Relaxed structures: Fm-3m Ag(111) on P63/m Si3N4(0001)

7 cells of Ag(111) on 1 of Si3N4(0001), with [12-3] along [11-20]; the film is strained by −0.5% and −0.5% in the plane and +0.6% along its normal. The learned potential PET-MAD placed the film on the substrate, for up to three pairs of terminations. DFT then relaxed up to 6 Å on each side of the interface, with the rest of the substrate held and the rest of the film rigid, and the same atoms of each slab alone.

The interface (Ag35N52Si39), relaxed in r2SCAN+rVV10:
126
Lattice="7.5971 0 0 -3.7985 6.5793 0 0 0 43.2" pbc="T T F"
N -0.004 4.39 6.986
N 5.223 0.261 7.179
N 1.411 1.934 7.186
N 4.756 4.396 7.183
Si 1.431 5.266 7.45
Si 0.042 2.711 7.453
Si -1.481 5.187 7.455
Si 5.189 1.179 8.584
Si 2.226 1.498 8.586
N 3.799 2.194 8.642
Si 3.978 3.906 8.587
N -1.04 2.274 8.682
N 2.345 4.546 8.684
N -1.315 6.343 8.685
N 5.251 0.237 10.105
N 1.377 1.915 10.105
N -0.002 4.386 10.103
N 4.764 4.431 10.106
Si -0.185 2.654 10.157
Si 1.59 5.095 10.159
Si -1.41 5.412 10.159
Si 5.178 1.157 11.568
Si 2.211 1.518 11.568
N -1.023 2.185 11.582
N 3.799 2.193 11.572
Si 4.006 3.905 11.568
N 2.416 4.599 11.582
N -1.394 6.373 11.583
N 5.205 0.201 13.024
N 1.37 1.972 13.024
Si -0.215 2.672 13.024
N 0 4.386 13.024
N 4.821 4.407 13.024
Si 1.592 5.057 13.024
Si -1.377 5.43 13.024
Si 5.176 1.149 14.475
Si 2.206 1.522 14.475
N -1.022 2.172 14.475
N 3.799 2.193 14.475
Si 4.014 3.907 14.475
N 2.428 4.608 14.475
N -1.406 6.378 14.475
N 5.205 0.201 15.927
N 1.37 1.972 15.927
Si -0.215 2.672 15.927
N 0 4.386 15.927
N 4.821 4.407 15.927
Si 1.592 5.057 15.927
Si -1.377 5.43 15.927
Si 5.176 1.149 17.378
Si 2.206 1.522 17.378
N -1.022 2.172 17.378
N 3.799 2.193 17.378
Si 4.014 3.907 17.378
N 2.428 4.608 17.378
N -1.406 6.378 17.378
N 5.205 0.201 18.829
N 1.37 1.972 18.829
Si -0.215 2.672 18.829
N 0 4.386 18.829
N 4.821 4.407 18.829
Si 1.592 5.057 18.829
Si -1.377 5.43 18.829
Si 5.18 1.153 20.287
Si 2.208 1.518 20.287
N -1.017 2.176 20.279
N 3.799 2.193 20.289
Si 4.009 3.909 20.286
N 2.423 4.609 20.279
N -1.404 6.373 20.278
N 5.213 0.216 21.74
N 1.382 1.955 21.741
Si -0.196 2.664 21.725
N 0 4.384 21.748
N 4.803 4.407 21.738
Si 1.587 5.074 21.722
Si -1.389 5.416 21.72
Si 5.176 1.155 23.227
Si 2.214 1.519 23.228
N -1.037 2.194 23.168
Si 4.009 3.906 23.224
N 2.415 4.58 23.166
N -1.369 6.379 23.163
N 3.8 2.194 23.257
N 5.197 0.196 24.626
N 1.369 1.963 24.627
Si -0.161 2.629 24.582
N 0.002 4.378 24.634
N 4.825 4.413 24.62
Si 1.587 5.119 24.569
Si -1.424 5.388 24.562
Ag 4.258 0.642 26.642
Ag 2.147 2.548 26.669
Ag 4.845 3.438 26.657
Ag -0.686 1.567 26.806
Ag 2.726 5.276 26.821
Ag -2.199 6.372 26.775
Ag -0.057 4.404 26.995
Ag 3.761 2.211 29.026
Ag 5.926 0.304 29.128
Ag 1.017 1.281 29.116
Ag 4.328 5.044 29.12
Ag -1.176 3.14 29.164
Ag 1.615 4.051 29.161
Ag -0.568 6.021 29.153
Ag 7.554 0.024 31.487
Ag 2.671 0.964 31.487
Ag 5.384 1.904 31.487
Ag 0.5 2.844 31.487
Ag 3.213 3.784 31.487
Ag -1.671 4.724 31.487
Ag 1.043 5.664 31.487
Ag 4.3 0.647 33.848
Ag -0.584 1.587 33.848
Ag 2.129 2.527 33.848
Ag 4.843 3.466 33.848
Ag -0.041 4.406 33.848
Ag 2.672 5.346 33.848
Ag -2.212 6.286 33.848
Ag 5.928 0.336 36.221
Ag 1.044 1.276 36.221
Ag 3.757 2.216 36.221
Ag -1.126 3.156 36.221
Ag 1.587 4.096 36.221
Ag 4.3 5.036 36.221
Ag -0.584 5.976 36.221

The strained slab of Fm-3m Ag(111) alone (Ag35), relaxed in r2SCAN+rVV10:
35
Lattice="7.5971 0 0 -3.7985 6.5793 0 0 0 23.04" pbc="T T F"
Ag 4.299 0.64 6.786
Ag -0.584 1.58 6.785
Ag 2.13 2.523 6.788
Ag 4.843 3.46 6.784
Ag -0.044 4.4 6.786
Ag 2.671 5.336 6.784
Ag -2.213 6.279 6.785
Ag 5.929 0.327 9.162
Ag 1.046 1.266 9.161
Ag 3.76 2.206 9.164
Ag -1.125 3.147 9.162
Ag 1.589 4.085 9.163
Ag 4.301 5.026 9.163
Ag -0.581 5.966 9.162
Ag 7.559 0.012 11.522
Ag 2.675 0.952 11.522
Ag 5.388 1.892 11.522
Ag 0.504 2.832 11.522
Ag 3.218 3.772 11.522
Ag -1.666 4.711 11.522
Ag 1.047 5.651 11.522
Ag 4.304 0.634 13.884
Ag -0.579 1.574 13.884
Ag 2.134 2.514 13.884
Ag 4.847 3.454 13.884
Ag -0.037 4.394 13.884
Ag 2.676 5.334 13.884
Ag -2.207 6.274 13.884
Ag 5.932 0.324 16.256
Ag 1.049 1.264 16.256
Ag 3.762 2.204 16.256
Ag -1.122 3.143 16.256
Ag 1.591 4.083 16.256
Ag 4.304 5.023 16.256
Ag -0.579 5.963 16.256
